Relaxed structures from a DFT study of these cases:
- a 2-atom Mo cluster on β-Si3N4(0001) with 6.0 Si-H and 6.0 NH per nm²
- a single Mo adatom on β-Si3N4(0001) with 6.0 Si-H and 6.0 NH per nm²
- a 3-atom Mo cluster on β-Si3N4(0001) with 6.0 Si-H and 6.0 NH per nm²

They can include metastable forms and reference structures, such as a clean host or a free molecule. Learned potentials proposed many of the starting structures, and made any amorphous part.

A slab (H36MoN60Si45, net moment 6 μB), relaxed in r2SCAN+rVV10 with the first 60 atoms held:
142
Lattice="13.1581 0 0 -6.5791 11.3953 0 0 0 26.7" pbc="T T F"
H 10.907 0.976 2
H 6.859 1.36 2
H 1.971 1.461 2
H 4.328 4.775 2
H 0.28 5.159 2
H 8.55 5.26 2
H -2.251 8.573 2
H 6.859 8.957 2
H 1.971 9.058 2
H 4.547 1.866 2.36
H -0.658 2.726 2.36
H 9.269 3.005 2.36
H -2.032 5.664 2.36
H 5.922 6.525 2.36
H 2.69 6.803 2.36
H 4.547 9.463 2.36
H -0.657 10.323 2.36
H -3.889 10.601 2.36
N 8.772 0 3.197
Si 10.487 0.212 3.197
Si 7.731 1.379 3.197
Si 1.52 2.207 3.197
N -0.204 2.392 3.197
N 4.609 2.426 3.197
N 8.752 2.779 3.197
N 2.193 3.798 3.197
Si 3.908 4.011 3.197
Si 1.152 5.177 3.197
Si 8.099 6.006 3.197
N -1.97 6.225 3.197
N 6.376 6.19 3.197
N 2.173 6.577 3.197
N -4.386 7.597 3.197
Si -2.672 7.809 3.197
Si 7.731 8.975 3.197
Si 1.52 9.804 3.197
N -0.204 9.989 3.197
N 4.609 10.023 3.197
N -4.406 10.375 3.197
N 4.386 0 4.649
N 10.985 1.02 4.649
N 1.97 1.372 4.649
N 6.782 1.406 4.649
Si 5.059 1.591 4.649
Si -1.152 2.42 4.649
Si 9.251 3.586 4.649
N -2.193 3.798 4.649
N 4.406 4.818 4.649
N 0.203 5.205 4.649
N 8.549 5.171 4.649
Si -1.52 5.39 4.649
Si 5.427 6.218 4.649
Si 2.672 7.384 4.649
N 4.386 7.597 4.649
N -2.173 8.617 4.649
N 1.97 8.969 4.649
N 6.782 9.003 4.649
Si 5.059 9.188 4.649
Si -1.152 10.017 4.649
Si -3.908 11.183 4.649
N 8.771 0 6.114
Si 10.488 0.201 6.095
Si 7.74 1.387 6.094
Si 1.509 2.212 6.096
N -0.219 2.392 6.106
N 4.617 2.413 6.104
N 8.76 2.793 6.104
N 2.193 3.799 6.112
Si 3.91 3.999 6.094
Si 1.16 5.185 6.096
Si 8.087 6.01 6.094
N -1.964 6.211 6.105
N 6.36 6.191 6.104
N 2.182 6.59 6.105
N -4.386 7.596 6.113
Si -2.669 7.799 6.096
Si 7.74 8.983 6.095
Si 1.509 9.808 6.096
N -0.219 9.991 6.105
N 4.617 10.01 6.106
N -4.398 10.389 6.106
N 10.961 1.021 7.536
N 1.982 1.392 7.536
N 6.793 1.395 7.535
N 4.39 4.815 7.535
N 0.212 5.185 7.535
N 8.554 5.186 7.535
N -2.195 8.619 7.535
N 1.983 8.987 7.535
N 6.793 8.982 7.536
Si 5.077 1.591 7.569
Si -1.162 2.404 7.57
Si 9.242 3.602 7.569
Si -1.503 5.389 7.572
Si 5.418 6.203 7.569
Si 2.663 7.399 7.572
Si 5.078 9.187 7.571
Si -1.16 10.002 7.572
Si -3.916 11.2 7.571
N 4.386 0.002 7.685
N 10.963 3.798 7.685
N 4.387 7.596 7.685
Si 10.481 0.251 9.013
Si 7.704 1.338 9.006
Si 1.555 2.194 9.012
N -0.149 2.36 8.957
N 4.606 2.493 8.96
N 8.696 2.743 8.96
Si 3.886 4.055 9.007
Si 1.117 5.148 9.013
Si 8.147 6.003 9.007
N 6.434 6.161 8.96
N -1.977 6.29 8.956
N 2.119 6.539 8.955
Si -2.68 7.854 9.013
Si 7.701 8.951 9.013
Si 1.562 9.789 9.012
N -0.143 9.962 8.955
N 4.61 10.086 8.957
N -4.462 10.345 8.957
N 2.188 3.797 9.159
N -4.385 7.603 9.159
N 2.197 11.392 9.159
H 4.476 1.918 9.786
H -0.607 2.666 9.806
H 9.26 2.917 9.785
H -2.016 5.741 9.804
H 6.002 6.562 9.785
H 2.615 6.779 9.804
H 4.572 9.536 9.806
H -0.6 10.272 9.804
H -3.967 10.588 9.806
H 10.945 1.042 10.175
H 2.008 1.396 10.175
H 6.78 1.371 10.176
H 4.376 4.839 10.176
H 0.201 5.161 10.176
H 8.581 5.187 10.176
H -2.21 8.641 10.176
H 2.009 8.989 10.176
H 6.783 8.958 10.175
Mo 6.58 3.8 11.085

A slab (H36MoN60Si45, net moment 4 μB), relaxed in r2SCAN+rVV10 with the first 60 atoms held:
142
Lattice="13.1581 0 0 -6.5791 11.3953 0 0 0 26.7" pbc="T T F"
H 10.907 0.976 2
H 6.859 1.36 2
H 1.971 1.461 2
H 4.328 4.775 2
H 0.28 5.159 2
H 8.55 5.26 2
H -2.251 8.573 2
H 6.859 8.957 2
H 1.971 9.058 2
H 4.547 1.866 2.36
H -0.658 2.726 2.36
H 9.269 3.005 2.36
H -2.032 5.664 2.36
H 5.922 6.525 2.36
H 2.69 6.803 2.36
H 4.547 9.463 2.36
H -0.657 10.323 2.36
H -3.889 10.601 2.36
N 8.772 0 3.197
Si 10.487 0.212 3.197
Si 7.731 1.379 3.197
Si 1.52 2.207 3.197
N -0.204 2.392 3.197
N 4.609 2.426 3.197
N 8.752 2.779 3.197
N 2.193 3.798 3.197
Si 3.908 4.011 3.197
Si 1.152 5.177 3.197
Si 8.099 6.006 3.197
N -1.97 6.225 3.197
N 6.376 6.19 3.197
N 2.173 6.577 3.197
N -4.386 7.597 3.197
Si -2.672 7.809 3.197
Si 7.731 8.975 3.197
Si 1.52 9.804 3.197
N -0.204 9.989 3.197
N 4.609 10.023 3.197
N -4.406 10.375 3.197
N 4.386 0 4.649
N 10.985 1.02 4.649
N 1.97 1.372 4.649
N 6.782 1.406 4.649
Si 5.059 1.591 4.649
Si -1.152 2.42 4.649
Si 9.251 3.586 4.649
N -2.193 3.798 4.649
N 4.406 4.818 4.649
N 0.203 5.205 4.649
N 8.549 5.171 4.649
Si -1.52 5.39 4.649
Si 5.427 6.218 4.649
Si 2.672 7.384 4.649
N 4.386 7.597 4.649
N -2.173 8.617 4.649
N 1.97 8.969 4.649
N 6.782 9.003 4.649
Si 5.059 9.188 4.649
Si -1.152 10.017 4.649
Si -3.908 11.183 4.649
N 8.769 0.002 6.109
Si 10.485 0.202 6.097
Si 7.739 1.389 6.096
Si 1.508 2.213 6.092
N -0.218 2.393 6.103
N 4.614 2.412 6.104
N 8.762 2.793 6.106
N 2.193 3.799 6.112
Si 3.909 3.999 6.094
Si 1.16 5.184 6.095
Si 8.089 6.009 6.095
N -1.964 6.211 6.105
N 6.361 6.194 6.104
N 2.179 6.591 6.104
N -4.386 7.597 6.113
Si -2.669 7.798 6.095
Si 7.742 8.983 6.092
Si 1.51 9.811 6.094
N -0.218 9.989 6.105
N 4.616 10.01 6.101
N -4.396 10.389 6.104
N 10.96 1.02 7.529
N 1.979 1.391 7.531
N 6.79 1.392 7.535
N 4.383 4.821 7.533
N 0.214 5.182 7.536
N 8.565 5.19 7.535
N -2.198 8.62 7.535
N 1.99 8.995 7.535
N 6.796 8.994 7.535
Si 5.076 1.593 7.57
Si -1.165 2.398 7.567
Si 9.246 3.602 7.572
Si -1.5 5.388 7.569
Si 5.418 6.203 7.568
Si 2.661 7.403 7.567
Si 5.081 9.181 7.556
Si -1.161 10.002 7.569
Si -3.915 11.203 7.567
N 4.385 0 7.686
N -2.188 3.797 7.687
N 4.384 7.597 7.678
Si 7.698 1.357 9.011
Si 1.577 2.204 9.007
N -0.143 2.342 8.963
N 4.598 2.493 8.952
N 8.709 2.742 8.958
Si 3.896 4.056 9.009
Si 1.122 5.157 9.011
Si 8.14 5.995 9.01
N 6.435 6.174 8.951
N -1.971 6.287 8.955
N 2.118 6.55 8.954
Si -2.676 7.846 9.01
Si 7.708 8.941 9.005
Si 1.557 9.803 9.007
N -0.148 9.956 8.955
N 4.622 10.068 8.968
N -4.468 10.353 8.964
Si 10.473 0.302 9.06
N 8.764 0.008 9.152
N 2.192 3.807 9.156
N -4.382 7.598 9.159
H 4.292 9.436 9.693
H 4.57 1.947 9.804
H -0.561 2.764 9.788
H 9.229 2.958 9.8
H -2.006 5.737 9.803
H 5.974 6.466 9.803
H 2.605 6.798 9.805
H -0.601 10.28 9.8
H -3.898 10.532 9.781
H 2.03 1.391 10.157
H 6.777 1.373 10.169
H 4.369 4.841 10.17
H 0.205 5.165 10.171
H 8.581 5.198 10.174
H -2.213 8.638 10.17
H 2.024 9.004 10.164
H 6.793 8.989 10.18
Mo 12.402 0.166 10.541
H -0.357 1.402 11.734

A slab (H36MoN60Si45, net moment 4 μB), relaxed in r2SCAN+rVV10 with the first 60 atoms held:
142
Lattice="13.1581 0 0 -6.5791 11.3953 0 0 0 26.7" pbc="T T F"
H 10.907 0.976 2
H 6.859 1.36 2
H 1.971 1.461 2
H 4.328 4.775 2
H 0.28 5.159 2
H 8.55 5.26 2
H -2.251 8.573 2
H 6.859 8.957 2
H 1.971 9.058 2
H 4.547 1.866 2.36
H -0.658 2.726 2.36
H 9.269 3.005 2.36
H -2.032 5.664 2.36
H 5.922 6.525 2.36
H 2.69 6.803 2.36
H 4.547 9.463 2.36
H -0.657 10.323 2.36
H -3.889 10.601 2.36
N 8.772 0 3.197
Si 10.487 0.212 3.197
Si 7.731 1.379 3.197
Si 1.52 2.207 3.197
N -0.204 2.392 3.197
N 4.609 2.426 3.197
N 8.752 2.779 3.197
N 2.193 3.798 3.197
Si 3.908 4.011 3.197
Si 1.152 5.177 3.197
Si 8.099 6.006 3.197
N -1.97 6.225 3.197
N 6.376 6.19 3.197
N 2.173 6.577 3.197
N -4.386 7.597 3.197
Si -2.672 7.809 3.197
Si 7.731 8.975 3.197
Si 1.52 9.804 3.197
N -0.204 9.989 3.197
N 4.609 10.023 3.197
N -4.406 10.375 3.197
N 4.386 0 4.649
N 10.985 1.02 4.649
N 1.97 1.372 4.649
N 6.782 1.406 4.649
Si 5.059 1.591 4.649
Si -1.152 2.42 4.649
Si 9.251 3.586 4.649
N -2.193 3.798 4.649
N 4.406 4.818 4.649
N 0.203 5.205 4.649
N 8.549 5.171 4.649
Si -1.52 5.39 4.649
Si 5.427 6.218 4.649
Si 2.672 7.384 4.649
N 4.386 7.597 4.649
N -2.173 8.617 4.649
N 1.97 8.969 4.649
N 6.782 9.003 4.649
Si 5.059 9.188 4.649
Si -1.152 10.017 4.649
Si -3.908 11.183 4.649
N 8.772 0 6.112
Si 10.488 0.198 6.092
Si 7.737 1.385 6.095
Si 1.511 2.213 6.098
N -0.219 2.393 6.1
N 4.618 2.411 6.106
N 8.761 2.789 6.104
N 2.196 3.8 6.109
Si 3.912 3.998 6.096
Si 1.162 5.182 6.094
Si 8.088 6.01 6.094
N -1.959 6.214 6.104
N 6.361 6.193 6.104
N 2.18 6.591 6.105
N -4.386 7.596 6.11
Si -2.67 7.8 6.095
Si 7.742 8.983 6.092
Si 1.509 9.808 6.095
N -0.219 9.988 6.105
N 4.616 10.008 6.105
N -4.398 10.388 6.104
N 10.973 1.011 7.536
N 1.981 1.393 7.531
N 6.791 1.384 7.536
N 4.39 4.817 7.535
N 0.216 5.174 7.535
N 8.562 5.188 7.533
N -2.198 8.618 7.536
N 1.986 8.989 7.535
N 6.793 8.983 7.529
Si 5.074 1.587 7.573
Si -1.169 2.407 7.554
Si 9.241 3.602 7.567
Si -1.499 5.391 7.566
Si 5.421 6.202 7.57
Si 2.663 7.4 7.569
Si 5.081 9.183 7.566
Si -1.163 10.001 7.57
Si -3.921 11.204 7.568
N -2.193 3.801 7.673
N 4.386 7.597 7.686
N -2.197 11.391 7.686
Si 10.47 0.248 9.006
Si 7.701 1.348 9.011
N -0.175 2.372 8.966
N 4.601 2.483 8.959
N 8.707 2.736 8.95
Si 3.906 4.051 9.012
Si 1.132 5.146 9.006
Si 8.144 5.992 9.009
N 6.439 6.165 8.952
N -1.966 6.287 8.953
N 2.118 6.546 8.955
Si -2.675 7.846 9.011
Si 7.697 8.925 9.007
Si 1.555 9.789 9.01
N -0.147 9.959 8.955
N 4.625 10.089 8.963
N -4.485 10.346 8.961
Si 1.602 2.175 9.062
N 2.204 3.803 9.154
N -4.378 7.592 9.154
N 2.194 11.391 9.159
H -0.549 2.994 9.679
H 4.532 1.926 9.802
H 9.185 2.994 9.804
H -1.996 5.741 9.804
H 5.982 6.469 9.802
H 2.627 6.774 9.799
H 4.496 9.506 9.781
H -0.608 10.261 9.804
H -3.939 10.523 9.8
H 10.981 1.01 10.184
H 6.791 1.365 10.175
H 4.38 4.841 10.169
H 0.206 5.142 10.162
H 8.589 5.189 10.169
H -2.209 8.636 10.171
H 6.764 8.933 10.153
H 2.009 8.992 10.17
Mo 0.46 0.59 10.519
H -5.306 10.983 11.723

A slab (H36MoN60Si45, net moment 4 μB), relaxed in PBEsol with the first 60 atoms held:
142
Lattice="13.1581 0 0 -6.5791 11.3953 0 0 0 26.7" pbc="T T F"
H 10.907 0.976 2
H 6.859 1.36 2
H 1.971 1.461 2
H 4.328 4.775 2
H 0.28 5.159 2
H 8.55 5.26 2
H -2.251 8.573 2
H 6.859 8.957 2
H 1.971 9.058 2
H 4.547 1.866 2.36
H -0.658 2.726 2.36
H 9.269 3.005 2.36
H -2.032 5.664 2.36
H 5.922 6.525 2.36
H 2.69 6.803 2.36
H 4.547 9.463 2.36
H -0.657 10.323 2.36
H -3.889 10.601 2.36
N 8.772 0 3.197
Si 10.487 0.212 3.197
Si 7.731 1.379 3.197
Si 1.52 2.207 3.197
N -0.204 2.392 3.197
N 4.609 2.426 3.197
N 8.752 2.779 3.197
N 2.193 3.798 3.197
Si 3.908 4.011 3.197
Si 1.152 5.177 3.197
Si 8.099 6.006 3.197
N -1.97 6.225 3.197
N 6.376 6.19 3.197
N 2.173 6.577 3.197
N -4.386 7.597 3.197
Si -2.672 7.809 3.197
Si 7.731 8.975 3.197
Si 1.52 9.804 3.197
N -0.204 9.989 3.197
N 4.609 10.023 3.197
N -4.406 10.375 3.197
N 4.386 0 4.649
N 10.985 1.02 4.649
N 1.97 1.372 4.649
N 6.782 1.406 4.649
Si 5.059 1.591 4.649
Si -1.152 2.42 4.649
Si 9.251 3.586 4.649
N -2.193 3.798 4.649
N 4.406 4.818 4.649
N 0.203 5.205 4.649
N 8.549 5.171 4.649
Si -1.52 5.39 4.649
Si 5.427 6.218 4.649
Si 2.672 7.384 4.649
N 4.386 7.597 4.649
N -2.173 8.617 4.649
N 1.97 8.969 4.649
N 6.782 9.003 4.649
Si 5.059 9.188 4.649
Si -1.152 10.017 4.649
Si -3.908 11.183 4.649
N 8.768 0.003 6.12
Si 10.484 0.209 6.105
Si 7.734 1.388 6.104
Si 1.513 2.211 6.098
N -0.216 2.395 6.11
N 4.614 2.413 6.11
N 8.761 2.793 6.112
N 2.193 3.8 6.119
Si 3.909 4.004 6.101
Si 1.153 5.181 6.102
Si 8.095 6.005 6.103
N -1.965 6.213 6.111
N 6.364 6.194 6.109
N 2.176 6.589 6.109
N -4.386 7.597 6.124
Si -2.669 7.805 6.103
Si 7.738 8.982 6.1
Si 1.515 9.809 6.1
N -0.216 9.989 6.11
N 4.611 10.011 6.102
N -4.395 10.386 6.11
N 10.959 1.024 7.542
N 1.989 1.389 7.536
N 6.788 1.396 7.549
N 4.387 4.823 7.543
N 0.207 5.183 7.547
N 8.568 5.187 7.548
N -2.196 8.628 7.547
N 1.994 8.991 7.546
N 6.787 9 7.546
Si 5.069 1.6 7.585
Si -1.155 2.399 7.582
Si 9.248 3.592 7.588
Si -1.512 5.394 7.584
Si 5.427 6.205 7.58
Si 2.658 7.39 7.579
Si 5.066 9.18 7.56
Si -1.149 10.008 7.583
Si -3.911 11.196 7.577
N 4.389 0 7.708
N -2.186 3.796 7.711
N 4.382 7.591 7.689
Si 7.691 1.351 9.034
Si 1.597 2.19 9.028
N -0.133 2.311 8.988
N 4.592 2.497 8.976
N 8.709 2.739 8.985
Si 3.894 4.07 9.028
Si 1.107 5.15 9.031
Si 8.151 5.996 9.03
N 6.44 6.179 8.972
N -1.984 6.294 8.977
N 2.116 6.543 8.976
Si -2.68 7.865 9.03
Si 7.688 8.951 9.029
Si 1.574 9.799 9.026
N -0.137 9.962 8.978
N 4.604 10.057 8.979
N -4.479 10.367 8.989
Si 10.488 0.317 9.092
N 8.773 0.01 9.196
N 2.188 3.807 9.187
N -4.389 7.612 9.197
H 4.239 9.417 9.695
H 4.543 1.936 9.828
H -0.565 2.688 9.841
H 9.252 2.946 9.826
H -2.034 5.729 9.827
H 5.969 6.477 9.829
H 2.621 6.787 9.829
H -0.592 10.317 9.821
H -3.882 10.527 9.804
H 2.07 1.364 10.175
H 6.745 1.371 10.188
H 4.38 4.873 10.187
H 0.169 5.163 10.19
H 8.6 5.181 10.194
H -2.199 8.676 10.188
H 2.049 8.975 10.179
H 6.75 9.06 10.216
Mo 12.538 0.046 10.37
H -0.116 1.162 11.644

A slab (H36MoN60Si45, net moment 4 μB), relaxed in rev-vdW-DF2 with the first 60 atoms held:
142
Lattice="13.1581 0 0 -6.5791 11.3953 0 0 0 26.7" pbc="T T F"
H 10.907 0.976 2
H 6.859 1.36 2
H 1.971 1.461 2
H 4.328 4.775 2
H 0.28 5.159 2
H 8.55 5.26 2
H -2.251 8.573 2
H 6.859 8.957 2
H 1.971 9.058 2
H 4.547 1.866 2.36
H -0.658 2.726 2.36
H 9.269 3.005 2.36
H -2.032 5.664 2.36
H 5.922 6.525 2.36
H 2.69 6.803 2.36
H 4.547 9.463 2.36
H -0.657 10.323 2.36
H -3.889 10.601 2.36
N 8.772 0 3.197
Si 10.487 0.212 3.197
Si 7.731 1.379 3.197
Si 1.52 2.207 3.197
N -0.204 2.392 3.197
N 4.609 2.426 3.197
N 8.752 2.779 3.197
N 2.193 3.798 3.197
Si 3.908 4.011 3.197
Si 1.152 5.177 3.197
Si 8.099 6.006 3.197
N -1.97 6.225 3.197
N 6.376 6.19 3.197
N 2.173 6.577 3.197
N -4.386 7.597 3.197
Si -2.672 7.809 3.197
Si 7.731 8.975 3.197
Si 1.52 9.804 3.197
N -0.204 9.989 3.197
N 4.609 10.023 3.197
N -4.406 10.375 3.197
N 4.386 0 4.649
N 10.985 1.02 4.649
N 1.97 1.372 4.649
N 6.782 1.406 4.649
Si 5.059 1.591 4.649
Si -1.152 2.42 4.649
Si 9.251 3.586 4.649
N -2.193 3.798 4.649
N 4.406 4.818 4.649
N 0.203 5.205 4.649
N 8.549 5.171 4.649
Si -1.52 5.39 4.649
Si 5.427 6.218 4.649
Si 2.672 7.384 4.649
N 4.386 7.597 4.649
N -2.173 8.617 4.649
N 1.97 8.969 4.649
N 6.782 9.003 4.649
Si 5.059 9.188 4.649
Si -1.152 10.017 4.649
Si -3.908 11.183 4.649
N 8.769 0.002 6.124
Si 10.488 0.207 6.109
Si 7.733 1.388 6.11
Si 1.511 2.208 6.106
N -0.218 2.394 6.114
N 4.613 2.412 6.115
N 8.761 2.794 6.117
N 2.193 3.799 6.126
Si 3.912 4.005 6.109
Si 1.154 5.183 6.109
Si 8.093 6.003 6.11
N -1.962 6.211 6.116
N 6.361 6.193 6.115
N 2.178 6.592 6.116
N -4.386 7.596 6.128
Si -2.667 7.804 6.109
Si 7.736 8.983 6.106
Si 1.514 9.806 6.108
N -0.219 9.988 6.116
N 4.616 10.009 6.112
N -4.396 10.388 6.115
N 10.963 1.018 7.552
N 1.975 1.387 7.555
N 6.79 1.398 7.561
Si 5.07 1.599 7.593
Si -1.157 2.398 7.589
Si 9.245 3.593 7.596
N 4.386 4.821 7.559
N 0.214 5.185 7.561
N 8.561 5.186 7.561
Si -1.506 5.394 7.593
Si 5.426 6.206 7.591
Si 2.659 7.396 7.59
N -2.195 8.619 7.56
N 1.988 8.994 7.561
N 6.796 9 7.561
Si 5.077 9.19 7.581
Si -1.154 10.003 7.592
Si -3.918 11.194 7.59
N 4.385 0 7.709
N -2.186 3.797 7.711
N 4.385 7.598 7.701
Si 1.585 2.195 9.048
N -0.146 2.332 9.008
N 4.595 2.492 8.991
N 8.712 2.741 8.999
N 6.434 6.174 8.99
N -1.97 6.287 8.995
N 2.119 6.551 8.993
Si 7.696 8.941 9.05
Si 1.561 9.793 9.049
N -0.15 9.956 8.995
N 4.622 10.069 9.011
N -4.469 10.354 9.003
Si 10.476 0.313 9.098
Si 7.687 1.358 9.054
Si 3.899 4.066 9.051
Si 1.111 5.159 9.053
Si 8.146 5.986 9.052
Si -2.672 7.856 9.052
N 8.762 0.007 9.199
N 2.189 3.808 9.2
N -4.382 7.598 9.204
H 4.284 9.427 9.736
H 4.558 1.932 9.843
H -0.564 2.792 9.824
H 9.244 2.962 9.843
H -2.013 5.723 9.844
H 5.966 6.483 9.843
H 2.62 6.803 9.846
H -0.612 10.291 9.841
H -3.887 10.535 9.823
H 2.048 1.375 10.198
H 6.755 1.377 10.213
H 4.378 4.86 10.214
H 0.183 5.166 10.214
H 8.591 5.178 10.218
H -2.202 8.657 10.214
H 2.032 8.985 10.208
H 6.771 8.992 10.226
Mo 12.408 0.184 10.573
H -0.333 1.398 11.791

A slab (H36Mo2N60Si45), relaxed in r2SCAN+rVV10 with the first 60 atoms held:
143
Lattice="13.1581 0 0 -6.5791 11.3953 0 0 0 26.7" pbc="T T F"
H 10.907 0.976 2
H 6.859 1.36 2
H 1.971 1.461 2
H 4.328 4.775 2
H 0.28 5.159 2
H 8.55 5.26 2
H -2.251 8.573 2
H 6.859 8.957 2
H 1.971 9.058 2
H 4.547 1.866 2.36
H -0.658 2.726 2.36
H 9.269 3.005 2.36
H -2.032 5.664 2.36
H 5.922 6.525 2.36
H 2.69 6.803 2.36
H 4.547 9.463 2.36
H -0.657 10.323 2.36
H -3.889 10.601 2.36
N 8.772 0 3.197
Si 10.487 0.212 3.197
Si 7.731 1.379 3.197
Si 1.52 2.207 3.197
N -0.204 2.392 3.197
N 4.609 2.426 3.197
N 8.752 2.779 3.197
N 2.193 3.798 3.197
Si 3.908 4.011 3.197
Si 1.152 5.177 3.197
Si 8.099 6.006 3.197
N -1.97 6.225 3.197
N 6.376 6.19 3.197
N 2.173 6.577 3.197
N -4.386 7.597 3.197
Si -2.672 7.809 3.197
Si 7.731 8.975 3.197
Si 1.52 9.804 3.197
N -0.204 9.989 3.197
N 4.609 10.023 3.197
N -4.406 10.375 3.197
N 4.386 0 4.649
N 10.985 1.02 4.649
N 1.97 1.372 4.649
N 6.782 1.406 4.649
Si 5.059 1.591 4.649
Si -1.152 2.42 4.649
Si 9.251 3.586 4.649
N -2.193 3.798 4.649
N 4.406 4.818 4.649
N 0.203 5.205 4.649
N 8.549 5.171 4.649
Si -1.52 5.39 4.649
Si 5.427 6.218 4.649
Si 2.672 7.384 4.649
N 4.386 7.597 4.649
N -2.173 8.617 4.649
N 1.97 8.969 4.649
N 6.782 9.003 4.649
Si 5.059 9.188 4.649
Si -1.152 10.017 4.649
Si -3.908 11.183 4.649
Si 10.484 0.199 6.098
Si 7.735 1.377 6.097
Si 1.496 2.214 6.098
N -0.232 2.398 6.115
N 4.614 2.42 6.099
N 8.76 2.786 6.1
N 2.184 3.798 6.116
Si 3.901 4 6.091
Si 1.167 5.195 6.104
Si 8.096 6.001 6.096
N -1.965 6.204 6.112
N 6.37 6.175 6.1
N 2.21 6.578 6.094
N -4.38 7.59 6.116
Si -2.664 7.794 6.091
Si 7.744 8.979 6.09
Si 1.499 9.802 6.106
N -0.228 9.998 6.099
N 4.626 10.014 6.102
N -4.407 10.39 6.104
N 2.191 11.388 6.113
N 10.952 1.002 7.55
N 1.95 1.404 7.549
N 6.783 1.372 7.528
N 4.377 4.816 7.537
N 8.564 5.173 7.546
Si 2.7 7.432 7.53
N -2.18 8.611 7.537
N 1.93 8.951 7.53
N 6.81 8.977 7.533
N 4.349 0.017 7.636
Si 5.072 1.589 7.559
Si -1.175 2.386 7.587
Si 9.233 3.565 7.579
N 0.238 5.264 7.56
Si -1.473 5.377 7.564
Si 5.421 6.194 7.552
N 4.419 7.603 7.637
Si 5.098 9.195 7.562
Si -1.181 10.04 7.552
Si -3.941 11.216 7.566
N 10.961 3.802 7.704
N 4.578 2.475 8.948
N 8.703 2.655 8.939
N -0.205 10.085 8.927
Si 10.437 0.201 9.019
Si 7.69 1.241 9.012
Si 1.539 2.234 9.021
N -0.166 2.375 8.972
Si 3.878 4.028 9.003
Si 8.11 5.979 9.004
N 6.416 6.155 8.957
N -1.961 6.267 9.027
N 2.346 6.542 8.989
Si -2.708 7.872 8.991
Si 7.703 8.945 9.011
N 4.634 10.065 8.959
N -4.442 10.325 8.953
Si 1.097 5.241 9.119
Si 1.464 9.629 9.12
N 2.165 3.842 9.178
N 8.769 7.575 9.158
N 2.172 11.278 9.182
H 3.24 6.269 9.389
H -2.551 5.617 9.551
H 4.569 1.926 9.797
H -0.622 2.715 9.809
H 9.235 2.849 9.778
H 5.968 6.514 9.79
H 4.476 9.471 9.764
H -0.697 10.147 9.808
H -4.023 10.643 9.817
H 10.908 1.01 10.168
H 6.773 1.328 10.168
H 1.999 1.425 10.174
H 4.366 4.831 10.155
H 8.594 5.179 10.159
H -2.192 8.591 10.188
H 6.801 8.947 10.18
Mo -0.356 6.434 10.723
Mo 1.412 7.609 10.749
H 0.867 9.012 11.651
H 0.775 6.221 12.133
